MgCr2Cl6 (C2/m)

This crystal was derived from MgMn2Cl6 (C2/m; itself a constructed crystal) by replacing Mn by Cr.

r2SCAN+rVV10: meta-GGA DFT, gave the structure
HSE06: hybrid DFT, at the r2SCAN+rVV10 geometry
rVV10: plane-wave DFT, relaxed for itself

Computing times, on virtual CPUs of a shared AMD EPYC server
Method | k-points | One run
r2SCAN+rVV10 | 8×5×8 | 3.1 min on 2 CPUs
rVV10 | 8×5×8 | 1.9 min on 1 CPU
r2SCAN | 8×5×8 | 2 min on 4 CPUs
HSE06 | 5×3×5 | 58 s on 4 CPUs
PBEsol+DMFT (w2dynamics) | 10×6×10 | not given
One run is the wall time to compute the 9-atom cell from scratch, at fixed geometry with those k-points, plus any analysis of its bands, orbitals and charges, which differs between methods. DMFT's k-points and times are for primitive cells, which can have fewer atoms, and one run covers its bands and all the iterations of its loop.

A machine-learned potential finds that this structure, once disturbed, distorts and gains at least 25 meV per atom. Bulk MgCr2Cl6 was computed with parallel spins. At its relaxed geometry under rVV10, the lower of two antiparallel starts ends within 15 meV per magnetic atom, so the true order is left open.

data_MgCr2Cl6
_symmetry_space_group_name_H-M 'C2/m'
_symmetry_Int_Tables_number 12
_cell_length_a 15.12
_cell_length_b 3.735
_cell_length_c 7.245
_cell_angle_alpha 90
_cell_angle_beta 103.2
_cell_angle_gamma 90
loop_
_atom_site_label
_atom_site_fract_x
_atom_site_fract_y
_atom_site_fract_z
Mg1 0 0 0
Cl1 0.1651 0 0.0879
Cl2 0.1705 0 0.5781
Cl3 0.506 0 0.2415
Cr1 0.6686 0 0.3294

At 0 K, r2SCAN+rVV10 finds a vibration that is very soft or unstable.

Property | r2SCAN+rVV10 | HSE06 | rVV10
Band gap (eV) | 0.46 | 2.54 | 0.00
Formation energy (eV/atom) | −1.676 | n/a | −1.395
Spin moment per atom (μB) | 0.89 | 0.89 | 0.89
Volume per atom (Å³) | 22.13 | n/a | 22.33

In r2SCAN+rVV10 the valence edge is mainly Cr d and Cl p; the conduction edge is mainly Cr d and Cl p. Dynamical mean-field theory (PBEsol+DMFT in w2dynamics; U = 5.7 eV and J = 0.7 eV on Cr d; a static U of 4 eV on Cl p) describes the paramagnet at 600 K. Such results depend on U and J, and a gap is typically 0.6 eV off. The paramagnet is an insulator, whose states are 70% Cr d just below the gap and 81% just above. It has a gap of about 1.9 eV and unscreened d moments of up to 3.9 μB.